Relaxed crystal structures

SbAsSe3 (Pnma), relaxed in r2SCAN+D4:
{"group": "Pnma", "cell": {"a": 11.443, "b": 3.871, "c": 12.109}, "sites": [["Sb", "4c", 0.1723, 0.25, 0.0342], ["As", "4c", 0.0423, 0.25, 0.623], ["Se", "4c", 0.1272, 0.25, 0.4407], ["Se", "4c", 0.3234, 0.25, 0.2024], ["Se", "4c", 0.4475, 0.25, 0.6334]]}

BiAsS3 (Pnma), relaxed in r2SCAN+D4:
{"group": "Pnma", "cell": {"a": 11.154, "b": 3.792, "c": 11.326}, "sites": [["Bi", "4c", 0.1696, 0.25, 0.0084], ["As", "4c", 0.0496, 0.25, 0.628], ["S", "4c", 0.1234, 0.25, 0.4428], ["S", "4c", 0.3234, 0.25, 0.1977], ["S", "4c", 0.4389, 0.25, 0.6268]]}

BiAsSe3 (Pnma), relaxed in r2SCAN+D4:
{"group": "Pnma", "cell": {"a": 11.411, "b": 3.939, "c": 12.126}, "sites": [["Bi", "4c", 0.1675, 0.25, 0.0182], ["As", "4c", 0.0488, 0.25, 0.6249], ["Se", "4c", 0.1301, 0.25, 0.4412], ["Se", "4c", 0.324, 0.25, 0.2018], ["Se", "4c", 0.4492, 0.25, 0.6338]]}

SbAsTe3 (Pnma), relaxed in r2SCAN+D4:
{"group": "Pnma", "cell": {"a": 11.594, "b": 4.152, "c": 13.517}, "sites": [["Sb", "4c", 0.1654, 0.25, 0.036], ["As", "4c", 0.0439, 0.25, 0.6196], ["Te", "4c", 0.142, 0.25, 0.4439], ["Te", "4c", 0.3243, 0.25, 0.2044], ["Te", "4c", 0.4656, 0.25, 0.6366]]}

BiAsTe3 (Pnma), relaxed in r2SCAN+D4:
{"group": "Pnma", "cell": {"a": 11.834, "b": 4.203, "c": 13.447}, "sites": [["Bi", "4c", 0.1648, 0.25, 0.0269], ["As", "4c", 0.0471, 0.25, 0.6208], ["Te", "4c", 0.1386, 0.25, 0.4415], ["Te", "4c", 0.3265, 0.25, 0.2035], ["Te", "4c", 0.4627, 0.25, 0.6385]]}
